Relaxed structures from a DFT study of the intrinsic stacking fault on (111) in a random zinc-blende GaAs0.75P0.25 alloy

They can include metastable forms and reference structures, such as a clean host or a free molecule. Learned potentials proposed many of the starting structures, and made any amorphous part.

The alloy (54 As, 72 Ga and 18 P atoms), relaxed in r2SCAN:
144
Lattice="11.9035 -6.8725 0 0 13.745 0 1.9839 1.1454 19.4714" pbc="T T T"
Ga 11.861 -2.254 0.343
Ga 9.921 -5.637 0.366
Ga 7.995 -2.308 0.448
Ga 5.976 1.123 0.386
Ga 9.961 1.168 0.408
Ga 3.982 4.575 0.399
Ga 7.987 4.556 0.373
Ga 11.837 4.563 0.373
Ga 1.923 7.983 0.369
Ga 5.945 8.024 0.417
Ga 3.956 11.439 0.392
Ga 1.983 1.14 0.451
P 7.96 -2.285 2.831
As 11.882 -2.284 2.79
P 1.987 1.135 2.827
As 5.971 1.122 2.822
P 9.917 1.134 2.795
As 3.974 4.566 2.837
As 7.941 4.565 2.82
As 11.891 4.574 2.816
As 1.954 8.026 2.822
As 9.92 8.054 2.814
As 3.966 11.458 2.832
As 5.959 8.039 2.87
Ga 11.954 -4.595 3.604
Ga 6.004 -1.189 3.61
Ga 9.881 -1.11 3.602
Ga 3.937 2.243 3.617
Ga 7.992 2.253 3.617
Ga 11.832 2.262 3.639
Ga 1.972 5.727 3.62
Ga 9.916 5.742 3.628
Ga 1.975 12.639 3.634
Ga 5.963 5.721 3.699
Ga 3.944 9.17 3.701
Ga 7.954 9.235 3.686
As 11.9 -4.577 6.061
As 5.953 -1.194 6.071
As 9.907 -1.131 6.072
As 3.977 2.292 6.07
As 7.949 2.295 6.08
As 11.892 2.293 6.102
As 2.012 5.748 6.069
As 9.896 5.743 6.085
P 5.963 5.754 6.084
P 3.984 9.154 6.089
P 7.915 9.163 6.072
As 1.979 12.578 6.101
Ga 5.954 8.023 6.832
Ga 7.943 -2.353 6.883
Ga 11.916 -2.273 6.88
Ga 1.986 1.145 6.909
Ga 5.964 1.119 6.883
Ga 4.029 4.616 6.864
Ga 7.886 4.61 6.89
Ga 2.032 8.056 6.877
Ga 9.864 8.054 6.866
Ga 3.969 11.385 6.923
Ga 9.915 1.151 6.994
Ga 11.874 4.586 6.968
As 7.936 -2.279 9.335
As 11.892 -2.265 9.336
As 5.968 1.128 9.341
As 3.976 4.589 9.322
As 5.95 8.031 9.303
As 9.925 8.001 9.326
As 1.965 8.062 9.333
P 3.95 11.44 9.318
As 1.985 1.115 9.353
P 9.919 1.173 9.383
As 7.96 4.558 9.355
P 11.896 4.554 9.362
Ga 11.9 -4.575 10.147
Ga 5.89 -1.184 10.12
Ga 1.987 5.756 10.142
Ga 3.967 9.215 10.127
Ga 7.947 9.164 10.148
Ga 1.974 12.519 10.102
Ga 9.914 -1.068 10.151
Ga 3.979 2.288 10.151
Ga 7.968 2.252 10.209
Ga 11.855 2.312 10.178
Ga 5.967 5.729 10.155
Ga 9.975 5.698 10.175
As 11.895 -4.601 12.585
As 5.96 -1.131 12.57
As 9.922 -1.092 12.6
As 3.99 2.297 12.592
P 7.964 2.297 12.596
P 11.87 2.293 12.568
As 5.978 5.709 12.594
P 9.929 5.687 12.555
As 1.972 5.751 12.586
As 3.95 9.171 12.573
As 7.947 9.153 12.583
As 1.956 12.563 12.551
Ga 9.927 3.432 13.337
Ga 9.925 -3.407 13.388
Ga 3.944 -0.017 13.372
Ga 7.935 0.068 13.426
Ga 11.906 0.07 13.437
Ga 1.98 3.443 13.397
Ga 6.02 3.402 13.417
Ga 8.005 6.833 13.355
Ga 11.848 6.818 13.366
Ga 3.98 6.871 13.4
Ga 1.907 10.266 13.373
Ga 5.949 10.314 13.393
As 9.926 -3.395 15.829
As 3.983 0.011 15.809
P 7.942 0.028 15.809
P 11.896 0.013 15.827
P 5.976 3.41 15.796
As 9.913 3.405 15.795
As 1.982 3.462 15.837
As 7.942 6.849 15.798
As 3.949 6.861 15.844
As 11.893 6.853 15.822
As 1.947 10.279 15.825
As 5.961 10.327 15.826
Ga 7.938 -2.21 16.612
Ga 9.924 1.089 16.592
Ga 1.984 1.155 16.624
Ga 6.004 1.171 16.591
Ga 4.04 4.532 16.606
Ga 7.9 4.535 16.595
Ga 5.956 8.018 16.619
Ga 9.912 8.032 16.631
Ga 3.947 11.449 16.612
Ga 11.904 -2.214 16.664
Ga 11.879 4.563 16.693
Ga 1.922 7.986 16.683
P 11.907 -2.247 19.048
As 5.952 1.146 19.045
As 7.954 4.568 19.037
As 3.931 11.441 19.048
As 7.963 -2.272 19.065
As 9.963 1.129 19.051
As 1.97 1.155 19.067
As 3.964 4.578 19.057
P 11.902 4.556 19.07
P 1.953 8.02 19.061
As 5.942 8.018 19.061
As 9.932 8.029 19.067

The alloy (54 As, 72 Ga and 18 P atoms), relaxed in r2SCAN:
144
Lattice="11.9035 -6.8725 0 0 13.745 0 -1.9839 1.1454 19.4714" pbc="T T T"
Ga 11.862 -2.254 0.341
Ga 9.918 -5.639 0.371
Ga 7.989 -2.31 0.447
Ga 1.984 1.144 0.449
Ga 5.971 1.125 0.381
Ga 9.956 1.169 0.415
Ga 3.98 4.573 0.404
Ga 7.984 4.555 0.372
Ga 11.832 4.564 0.373
Ga 1.92 7.98 0.364
Ga 5.943 8.02 0.417
Ga 3.956 11.44 0.394
As 9.921 -5.694 2.821
As 3.971 -2.285 2.835
P 7.957 -2.286 2.827
P 1.992 1.141 2.824
As 5.97 1.126 2.815
P 9.913 1.136 2.805
As -0.014 4.586 2.787
As 3.979 4.562 2.844
As 7.94 4.564 2.821
As 1.958 8.019 2.814
As -0.016 11.451 2.814
As 5.964 8.032 2.869
Ga 6.01 -1.176 3.613
Ga 1.973 -1.1 3.619
Ga 9.882 -1.118 3.589
Ga 3.943 2.241 3.629
Ga 0.053 2.276 3.603
Ga 7.979 2.258 3.627
Ga 1.978 5.723 3.625
Ga 9.908 5.739 3.641
Ga -0.062 9.136 3.627
Ga 7.952 -4.509 3.686
Ga 5.966 5.715 3.71
Ga 3.948 9.164 3.689
As 5.962 -1.17 6.076
As 9.907 -1.149 6.051
As -0.001 2.292 6.06
As 3.986 2.289 6.087
As 7.922 2.303 6.094
As 2.021 5.739 6.077
P 5.966 5.745 6.099
As 9.88 5.74 6.103
P 3.991 9.145 6.074
As 0.002 9.169 6.084
P 7.912 9.164 6.071
As 1.978 12.59 6.079
Ga 5.957 8.015 6.833
Ga 9.863 -5.683 6.864
Ga 7.937 -2.353 6.883
Ga 1.99 1.149 6.916
Ga 9.911 1.145 6.913
Ga 0.014 4.597 6.876
Ga 4.036 4.607 6.889
Ga 2.041 8.051 6.871
Ga 3.972 11.388 6.86
Ga -0.022 11.467 6.945
Ga 5.955 1.126 6.964
Ga 7.875 4.607 6.953
As 3.962 -2.279 9.319
As 7.925 -2.279 9.337
As -0.002 4.591 9.331
As 1.988 8.038 9.327
As 5.966 7.993 9.306
As 9.912 7.998 9.322
P -0.024 11.455 9.332
As 1.996 1.137 9.363
P 5.953 1.168 9.362
As 9.892 1.179 9.359
As 4.013 4.559 9.355
P 7.922 4.555 9.352
Ga 5.944 -1.072 10.137
Ga 2.004 5.725 10.143
Ga 9.898 5.66 10.093
Ga -0.006 9.221 10.127
Ga 3.992 9.168 10.143
Ga 1.923 12.565 10.127
Ga 9.914 -1.126 10.16
Ga -0.004 2.29 10.153
Ga 4.01 2.253 10.207
Ga 7.878 2.312 10.177
Ga 6.015 5.701 10.186
Ga 7.932 9.162 10.152
As 9.886 5.697 12.545
As 1.994 -1.131 12.574
As 5.954 -1.093 12.59
As 9.903 -1.125 12.599
As 0.015 2.295 12.594
P 3.999 2.297 12.594
P 7.898 2.295 12.568
As 2.011 5.706 12.586
P 5.964 5.69 12.563
As 7.926 9.142 12.59
As -0.02 9.173 12.573
As 3.986 9.155 12.579
Ga 5.959 3.434 13.341
Ga 5.96 -3.404 13.391
Ga 9.913 -3.433 13.405
Ga 3.97 0.068 13.425
Ga 7.934 0.072 13.437
Ga 2.052 3.4 13.411
Ga 9.84 3.398 13.369
Ga 4.036 6.834 13.351
Ga 7.881 6.819 13.376
Ga 0.014 6.871 13.395
Ga 1.984 10.312 13.389
Ga -0.026 13.726 13.371
As 5.963 -3.394 15.831
As 9.92 -3.411 15.843
As 0.018 0.01 15.808
P 3.979 0.027 15.809
P 7.929 0.012 15.827
P 2.012 3.409 15.791
As 5.949 3.406 15.797
As 9.885 3.409 15.822
As 3.978 6.849 15.795
As -0.015 6.862 15.84
As 7.931 6.852 15.829
As 1.997 10.325 15.824
Ga 9.923 -5.717 16.629
Ga 3.972 -2.211 16.611
Ga 5.958 1.089 16.594
Ga 2.039 1.171 16.587
Ga 0.077 4.533 16.602
Ga 3.934 4.536 16.592
Ga 1.992 8.017 16.617
Ga 5.947 8.033 16.631
Ga -0.017 11.449 16.613
Ga 7.938 -2.214 16.669
Ga 9.858 1.115 16.68
Ga 7.913 4.561 16.696
As 1.981 1.145 19.042
As 3.982 4.57 19.034
As 9.904 -5.715 19.071
As 3.991 -2.275 19.063
P 7.936 -2.248 19.053
As 5.991 1.129 19.053
P 9.882 1.148 19.06
As -0.005 4.581 19.053
P 7.93 4.555 19.071
As 1.972 8.016 19.059
As 5.962 8.028 19.067
As -0.04 11.441 19.05

The alloy (54 As, 72 Ga and 18 P atoms), relaxed in r2SCAN:
144
Lattice="11.9035 -6.8725 0 0 13.745 0 0 -2.2908 19.471" pbc="T T T"
Ga 11.861 -2.253 0.347
Ga 9.917 -5.636 0.367
Ga 3.959 -2.31 0.394
Ga 7.994 -2.312 0.444
Ga 1.982 1.143 0.445
Ga 5.973 1.121 0.387
Ga 9.961 1.164 0.412
Ga 3.978 4.572 0.401
Ga 7.984 4.55 0.37
Ga 11.834 4.557 0.377
Ga 1.922 7.978 0.365
Ga 5.946 8.022 0.42
As 9.915 -5.681 2.816
As 3.974 -2.29 2.835
P 7.962 -2.286 2.825
As 11.883 -2.28 2.797
P 1.989 1.145 2.818
As 5.972 1.122 2.822
P 9.919 1.129 2.801
As 3.971 4.567 2.841
As 7.939 4.563 2.817
As 11.89 4.57 2.819
As 1.956 8.022 2.815
As 5.962 8.043 2.875
Ga 6.015 -1.188 3.61
Ga 1.98 -1.097 3.608
Ga 9.874 -1.116 3.61
Ga 3.94 2.244 3.621
Ga 0.05 2.28 3.603
Ga 7.993 2.251 3.619
Ga 11.838 2.251 3.643
Ga 1.973 5.731 3.631
Ga 9.91 5.75 3.614
Ga 7.951 -4.498 3.701
Ga 5.961 5.723 3.695
Ga 3.939 9.162 3.701
P 7.91 -4.56 6.093
As 11.897 -4.574 6.06
As 1.989 -1.152 6.063
As 5.972 -1.195 6.072
As 9.893 -1.147 6.084
As 3.981 2.29 6.077
As 7.948 2.287 6.082
As 11.899 2.274 6.107
As 2.01 5.751 6.084
P 5.959 5.758 6.078
As 9.885 5.757 6.066
P 3.976 9.143 6.09
Ga 5.955 8.027 6.833
Ga 9.858 -5.678 6.866
Ga 3.975 -2.357 6.867
Ga 1.982 1.147 6.906
Ga 5.964 1.109 6.898
Ga 0.006 4.6 6.885
Ga 4.03 4.614 6.867
Ga 7.882 4.608 6.87
Ga 11.882 4.595 6.882
Ga 2.037 8.05 6.934
Ga 7.936 -2.345 6.967
Ga 9.911 1.133 6.992
As 9.897 -5.696 9.325
As 3.981 -2.309 9.33
As 11.879 -2.251 9.339
As 3.976 4.596 9.324
As 7.939 4.556 9.328
As 11.9 4.553 9.334
P 1.976 8.024 9.325
As 5.949 8.04 9.303
P 7.939 -2.272 9.365
As 1.979 1.149 9.351
As 5.988 1.111 9.361
P 9.918 1.112 9.378
Ga 7.923 -4.505 10.149
Ga 11.896 2.218 10.104
Ga 5.969 5.741 10.143
Ga 9.914 5.735 10.136
Ga 1.983 5.786 10.115
Ga 3.915 9.133 10.13
Ga 11.893 -4.553 10.153
Ga 1.989 -1.158 10.152
Ga 5.989 -1.195 10.202
Ga 9.867 -1.133 10.183
Ga 3.988 2.285 10.152
Ga 7.995 2.256 10.186
As 11.886 -4.559 12.594
As 7.935 -4.53 12.599
As 2.005 -1.146 12.593
P 5.981 -1.145 12.591
P 9.883 -1.146 12.571
As 3.996 2.269 12.592
P 7.946 2.25 12.562
As 11.876 2.257 12.553
As 1.965 5.737 12.564
As 5.967 5.724 12.579
As 9.911 5.709 12.578
As 3.98 9.178 12.576
Ga 7.941 -0.006 13.338
Ga 11.9 -6.87 13.397
Ga 5.953 -3.368 13.432
Ga 9.918 -3.366 13.44
Ga 4.037 -0.038 13.413
Ga 11.826 -0.042 13.37
Ga 1.997 3.436 13.391
Ga 6.021 3.401 13.35
Ga 9.866 3.385 13.368
Ga 3.965 6.877 13.39
Ga 7.945 6.903 13.39
Ga 1.962 10.29 13.378
P 5.961 -3.405 15.813
P 9.912 -3.42 15.829
As 0 0.028 15.837
P 3.993 -0.025 15.793
As 7.93 -0.029 15.795
As 11.869 -0.026 15.823
As 1.968 3.43 15.838
As 5.96 3.417 15.794
As 9.912 3.42 15.824
As 3.979 6.893 15.824
As 7.947 6.917 15.83
As 2.001 10.323 15.813
Ga 4.022 -2.263 16.593
Ga 7.941 -2.345 16.596
Ga 2.057 1.1 16.6
Ga 5.916 1.102 16.592
Ga 3.975 4.584 16.618
Ga 7.929 4.598 16.631
Ga 1.966 8.015 16.614
Ga 5.956 8.099 16.61
Ga 0.001 11.466 16.629
Ga 9.923 -5.648 16.665
Ga 11.843 -2.32 16.68
Ga 9.896 1.127 16.692
P 9.924 -5.685 19.048
As 3.966 -2.295 19.047
As 5.965 1.129 19.035
As 1.947 8.001 19.05
As 7.977 -2.31 19.054
P 11.871 -2.292 19.059
As 1.977 1.144 19.051
P 9.916 1.115 19.069
As 3.959 4.578 19.06
As 7.946 4.588 19.068
As 11.886 4.588 19.073
As 5.979 8.032 19.062

The alloy (54 As, 72 Ga and 18 P atoms), relaxed in r2SCAN:
144
Lattice="11.9035 -6.8725 0 0 13.745 0 -1.9839 1.1454 19.4713" pbc="T T T"
Ga 11.859 -2.256 0.349
Ga 9.92 -5.642 0.373
Ga 7.992 -2.312 0.446
Ga 1.985 1.141 0.448
Ga 5.977 1.126 0.388
Ga 9.961 1.168 0.418
Ga 3.98 4.573 0.397
Ga 7.986 4.552 0.377
Ga 11.838 4.562 0.376
Ga 1.923 7.98 0.376
Ga 5.941 8.021 0.419
Ga 3.963 11.438 0.4
As 9.916 -5.694 2.823
As 3.978 -2.286 2.842
P 7.955 -2.289 2.827
P 1.988 1.141 2.824
As 5.971 1.133 2.825
P 9.917 1.137 2.807
As -0.027 4.585 2.797
As 3.968 4.57 2.835
As 7.936 4.566 2.826
As 1.955 8.021 2.828
As -0.01 11.451 2.817
As 5.952 8.039 2.872
Ga 6.017 -1.173 3.611
Ga 1.986 -1.101 3.616
Ga 9.87 -1.114 3.595
Ga 0.048 2.272 3.603
Ga 3.936 2.252 3.613
Ga 7.991 2.259 3.627
Ga 1.966 5.721 3.623
Ga 9.913 5.737 3.629
Ga -0.063 9.139 3.635
Ga 7.945 -4.513 3.681
Ga 5.954 5.722 3.693
Ga 3.942 9.168 3.703
As 9.894 -1.147 6.049
As -0.009 2.291 6.049
As 5.976 -1.169 6.061
As 3.98 2.303 6.055
As 7.942 2.298 6.083
As 2.006 5.734 6.062
As 9.893 5.733 6.074
P 5.951 5.751 6.065
As 0.004 9.17 6.084
P 3.983 9.151 6.08
P 7.907 9.159 6.054
As 1.996 12.586 6.063
Ga 9.853 -3.469 6.843
Ga 4.018 6.897 6.843
Ga 7.88 6.905 6.83
Ga 5.951 10.258 6.841
Ga 3.988 0.004 6.875
Ga 1.985 3.434 6.887
Ga 5.957 3.508 6.875
Ga -0.003 6.86 6.873
Ga 2.044 10.273 6.907
Ga -0.003 13.738 6.88
Ga 7.931 0.007 6.953
Ga 9.918 3.441 6.955
As 5.945 -3.42 9.302
As 9.9 -3.427 9.304
As 3.99 -0.002 9.33
P 7.947 0.028 9.338
As 1.993 3.424 9.339
P 9.921 3.414 9.34
As -0.02 6.895 9.321
As 3.97 6.885 9.31
As 7.924 6.857 9.295
P 1.977 10.307 9.302
As 0.001 13.711 9.329
As 5.977 3.428 9.351
Ga 6.018 -1.103 10.128
Ga 9.867 -1.111 10.123
Ga -0.011 2.282 10.144
Ga 1.972 5.732 10.136
Ga 9.903 5.658 10.106
Ga 7.923 9.15 10.136
Ga 0.006 9.223 10.093
Ga 3.919 9.202 10.113
Ga 2.007 12.54 10.114
Ga 3.977 2.283 10.215
Ga 7.994 2.261 10.169
Ga 5.949 5.73 10.195
As 2.005 -1.132 12.574
As 5.971 -1.095 12.594
As 9.899 -1.125 12.581
As 0.015 2.295 12.596
P 3.993 2.301 12.608
P 7.919 2.283 12.572
As 2.007 5.706 12.59
P 5.948 5.694 12.577
As 9.88 5.695 12.563
As 7.923 9.139 12.586
As -0.017 9.176 12.558
As 3.972 9.163 12.567
Ga 5.966 3.43 13.332
Ga 5.955 -3.406 13.388
Ga 9.909 -3.432 13.4
Ga 3.979 0.066 13.426
Ga 2.047 3.403 13.425
Ga 9.849 3.394 13.381
Ga 4.024 6.844 13.36
Ga 7.872 6.821 13.384
Ga 0.008 6.873 13.389
Ga 1.981 10.314 13.397
Ga -0.022 13.724 13.372
Ga 7.944 0.067 13.454
As 5.958 -3.396 15.829
As 9.917 -3.409 15.839
As 0.021 0.011 15.81
P 3.982 0.029 15.81
P 7.93 0.012 15.84
P 2.007 3.412 15.801
As 5.952 3.405 15.792
As 9.889 3.409 15.833
As -0.022 6.863 15.837
As 3.97 6.856 15.802
As 7.925 6.854 15.835
As 1.993 10.328 15.828
Ga 9.923 -5.717 16.626
Ga 3.971 -2.21 16.61
Ga 5.959 1.091 16.599
Ga 2.042 1.171 16.592
Ga 0.071 4.536 16.605
Ga 3.936 4.537 16.59
Ga 1.983 8.019 16.62
Ga 5.942 8.033 16.638
Ga -0.016 11.452 16.621
Ga 7.935 -2.217 16.67
Ga 9.859 1.115 16.69
Ga 7.914 4.561 16.698
As 1.988 1.143 19.048
As 3.986 4.568 19.033
As 9.907 -5.719 19.07
As 3.996 -2.276 19.062
P 7.938 -2.253 19.054
As 5.996 1.128 19.058
P 9.888 1.146 19.068
As -0.007 4.579 19.055
P 7.935 4.554 19.075
As 1.971 8.016 19.061
As 5.962 8.026 19.074
As -0.033 11.44 19.058

The alloy (54 As, 72 Ga and 18 P atoms), relaxed in r2SCAN:
144
Lattice="11.9035 -6.8725 0 0 13.745 0 0 -2.2908 19.4712" pbc="T T T"
Ga 11.858 -2.253 0.345
Ga 9.917 -5.639 0.374
Ga 3.962 -2.304 0.399
Ga 7.992 -2.309 0.442
Ga 5.976 1.129 0.393
Ga 9.962 1.169 0.415
Ga 3.977 4.576 0.399
Ga 7.984 4.552 0.381
Ga 11.837 4.563 0.378
Ga 1.922 7.983 0.372
Ga 5.94 8.025 0.417
Ga 1.982 1.143 0.451
As 9.915 -5.697 2.823
As 3.982 -2.286 2.842
P 7.958 -2.292 2.822
As 11.876 -2.289 2.795
P 1.988 1.138 2.826
As 5.974 1.129 2.828
P 9.921 1.133 2.804
As 3.969 4.567 2.838
As 7.938 4.559 2.831
As 11.896 4.573 2.818
As 1.959 8.019 2.825
As 5.955 8.039 2.87
Ga 6.023 -1.176 3.611
Ga 1.987 -1.104 3.616
Ga 9.87 -1.116 3.595
Ga 3.935 2.247 3.616
Ga 7.997 2.25 3.631
Ga 0.046 2.271 3.602
Ga 11.844 2.261 3.637
Ga 1.964 5.72 3.621
Ga 9.915 5.734 3.627
Ga 7.945 -4.512 3.681
Ga 5.956 5.723 3.692
Ga 3.944 9.169 3.701
As 11.889 -4.58 6.047
P 7.907 -4.579 6.055
As 1.995 -1.161 6.064
As 5.983 -1.17 6.062
As 9.888 -1.145 6.051
As 3.977 2.298 6.057
As 7.947 2.285 6.087
As 1.999 5.739 6.058
As 9.895 5.735 6.071
P 5.953 5.758 6.062
As 0.004 9.167 6.086
P 3.984 9.157 6.079
Ga 5.951 -3.484 6.849
Ga 9.851 -3.462 6.847
Ga 4.013 6.902 6.833
Ga 7.886 6.914 6.826
Ga 11.902 -6.877 6.88
Ga 3.993 -0.009 6.873
Ga 11.891 -0.016 6.881
Ga 1.979 3.438 6.878
Ga 5.963 3.507 6.85
Ga 2.043 10.272 6.909
Ga 7.93 -0.003 6.984
Ga 9.918 3.443 6.952
As 5.946 -3.417 9.316
As 9.898 -3.419 9.311
As 0.002 -0.032 9.329
As 3.998 -0.024 9.327
As 11.869 0.017 9.332
As 1.981 3.43 9.326
As 5.986 3.427 9.314
P 9.923 3.418 9.335
As 3.961 6.896 9.296
As 7.936 6.874 9.29
P 1.977 10.305 9.304
P 7.946 0.011 9.381
Ga 11.884 -4.589 10.142
Ga 2.004 -1.207 10.116
Ga 3.98 2.279 10.137
Ga 1.97 5.738 10.129
Ga 5.951 5.735 10.129
Ga 9.906 5.661 10.108
Ga 0.004 9.22 10.09
Ga 3.921 9.206 10.122
Ga 7.925 -4.582 10.154
Ga 6.01 -1.118 10.196
Ga 9.872 -1.125 10.191
Ga 7.996 2.266 10.158
As 11.885 -4.565 12.595
As 7.938 -4.539 12.611
As 2.008 -1.151 12.577
P 5.987 -1.132 12.596
P 9.886 -1.147 12.586
As 3.995 2.266 12.591
P 7.946 2.254 12.554
As 11.876 2.28 12.553
As 1.963 5.729 12.582
As 5.962 5.72 12.577
As 9.903 5.698 12.567
As 3.977 9.195 12.579
Ga 7.945 0.002 13.346
Ga 11.897 -6.881 13.385
Ga 5.955 -3.362 13.431
Ga 9.92 -3.371 13.449
Ga 4.036 -0.039 13.415
Ga 11.827 -0.03 13.366
Ga 1.996 3.427 13.404
Ga 6.019 3.398 13.353
Ga 9.861 3.386 13.38
Ga 3.965 6.883 13.385
Ga 7.942 6.894 13.396
Ga 1.96 10.298 13.397
As 11.902 -6.852 15.828
P 5.963 -3.403 15.813
P 9.913 -3.425 15.836
P 3.991 -0.027 15.796
As 7.932 -0.027 15.801
As 11.87 -0.022 15.823
As 1.965 3.422 15.846
As 5.959 3.414 15.797
As 9.909 3.417 15.833
As 3.979 6.895 15.82
As 7.946 6.908 15.835
As 2.003 10.323 15.828
Ga 4.026 -2.262 16.6
Ga 7.943 -2.344 16.599
Ga 2.054 1.093 16.604
Ga 5.915 1.101 16.595
Ga 3.973 4.584 16.614
Ga 7.926 4.593 16.641
Ga 1.968 8.014 16.62
Ga 5.956 8.1 16.607
Ga -0.001 11.465 16.632
Ga 9.924 -5.654 16.666
Ga 11.842 -2.318 16.682
Ga 9.897 1.127 16.7
P 9.922 -5.686 19.05
As 5.966 1.135 19.038
As 3.97 -2.288 19.054
As 7.978 -2.304 19.057
P 11.871 -2.286 19.062
As 1.975 1.144 19.055
P 9.917 1.121 19.076
As 3.955 4.584 19.057
As 7.944 4.59 19.076
As 11.887 4.593 19.074
As 1.95 8.007 19.056
As 5.978 8.037 19.059

The alloy (54 As, 72 Ga and 18 P atoms), relaxed in r2SCAN:
144
Lattice="11.9035 -6.8725 0 0 13.745 0 1.9839 1.1454 19.4713" pbc="T T T"
Ga 11.857 -2.257 0.347
Ga 9.917 -5.643 0.371
Ga 7.991 -2.312 0.445
Ga 5.976 1.126 0.394
Ga 9.961 1.168 0.416
Ga 3.977 4.575 0.399
Ga 7.983 4.552 0.378
Ga 11.835 4.562 0.373
Ga 1.919 7.981 0.373
Ga 5.939 8.023 0.418
Ga 3.96 11.439 0.401
Ga 1.98 1.14 0.45
P 7.961 -2.29 2.826
As 11.879 -2.289 2.795
P 1.99 1.139 2.826
As 5.978 1.134 2.831
P 9.923 1.136 2.804
As 3.972 4.572 2.838
As 7.939 4.566 2.827
As 11.897 4.578 2.814
As 1.957 8.023 2.826
As 9.918 8.048 2.822
As 3.983 11.461 2.843
As 5.955 8.042 2.871
Ga 11.952 -4.602 3.603
Ga 6.023 -1.173 3.611
Ga 9.874 -1.114 3.595
Ga 3.936 2.251 3.613
Ga 8.002 2.259 3.629
Ga 11.842 2.268 3.635
Ga 1.966 5.723 3.62
Ga 9.917 5.734 3.629
Ga 1.986 12.642 3.618
Ga 5.958 5.726 3.693
Ga 3.942 9.17 3.701
Ga 7.948 9.231 3.682
As 11.89 -4.585 6.048
As 9.894 -1.144 6.05
As 5.979 -1.171 6.061
As 3.975 2.302 6.054
As 7.955 2.299 6.084
As 11.902 2.301 6.086
As 1.999 5.739 6.057
As 9.894 5.727 6.075
P 5.955 5.756 6.064
P 3.978 9.153 6.078
P 7.908 9.158 6.056
As 1.988 12.579 6.066
Ga 9.852 -3.464 6.842
Ga 5.964 3.506 6.85
Ga 4.014 6.899 6.833
Ga 7.89 6.905 6.834
Ga 5.948 10.254 6.84
Ga 3.984 -0.005 6.865
Ga 11.898 -0.004 6.878
Ga 1.977 3.44 6.879
Ga 11.894 6.862 6.883
Ga 2.036 10.266 6.916
Ga 7.932 0.009 6.958
Ga 9.924 3.444 6.983
As 9.901 -3.419 9.303
As 3.985 -0.016 9.317
P 7.952 0.032 9.344
As 11.88 0.035 9.329
As 1.98 3.435 9.328
As 5.991 3.426 9.313
As 11.896 6.833 9.332
As 3.963 6.889 9.297
As 7.94 6.856 9.302
P 1.965 10.294 9.315
As 5.941 10.318 9.301
P 9.931 3.418 9.38
Ga 11.888 -4.595 10.136
Ga 6.022 -1.109 10.115
Ga 9.874 -1.104 10.134
Ga 3.983 2.289 10.136
Ga 1.967 5.744 10.134
Ga 5.946 5.726 10.141
Ga 3.913 9.198 10.119
Ga 7.927 9.153 10.132
Ga 1.997 12.53 10.108
Ga 7.992 2.268 10.18
Ga 11.911 2.341 10.165
Ga 9.909 5.661 10.17
As 11.89 -4.603 12.587
As 5.983 -1.118 12.575
As 9.918 -1.096 12.598
As 3.992 2.296 12.591
P 7.967 2.297 12.586
P 11.881 2.3 12.569
As 1.97 5.749 12.589
As 5.972 5.704 12.594
P 9.913 5.683 12.562
As 3.939 9.169 12.576
As 7.947 9.151 12.58
As 1.957 12.565 12.565
Ga 9.928 3.43 13.338
Ga 9.922 -3.407 13.396
Ga 3.953 -0.016 13.374
Ga 7.945 0.075 13.443
Ga 11.906 0.072 13.432
Ga 1.979 3.439 13.398
Ga 6.023 3.399 13.418
Ga 7.994 6.832 13.363
Ga 11.84 6.815 13.367
Ga 3.977 6.87 13.405
Ga 1.908 10.27 13.393
Ga 5.949 10.316 13.379
As 9.928 -3.396 15.834
As 3.991 0.013 15.812
P 7.95 0.034 15.821
P 11.897 0.013 15.825
P 5.979 3.41 15.798
As 9.916 3.405 15.796
As 1.984 3.462 15.837
As 3.949 6.861 15.848
As 7.94 6.851 15.804
As 11.892 6.852 15.824
As 1.951 10.282 15.84
As 5.962 10.33 15.817
Ga 7.937 -2.209 16.609
Ga 9.93 1.092 16.602
Ga 1.985 1.154 16.622
Ga 6.009 1.173 16.599
Ga 4.041 4.531 16.606
Ga 7.902 4.535 16.596
Ga 5.955 8.022 16.619
Ga 9.912 8.031 16.636
Ga 3.954 11.452 16.619
Ga 11.905 -2.214 16.665
Ga 11.878 4.563 16.698
Ga 1.92 7.985 16.687
As 7.949 4.567 19.039
As 7.959 -2.275 19.062
P 11.903 -2.253 19.05
As 5.952 1.145 19.054
As 9.962 1.128 19.06
As 1.966 1.153 19.066
As 3.959 4.577 19.057
P 11.898 4.554 19.074
P 1.948 8.017 19.065
As 5.936 8.018 19.06
As 9.926 8.024 19.072
As 3.933 11.441 19.055
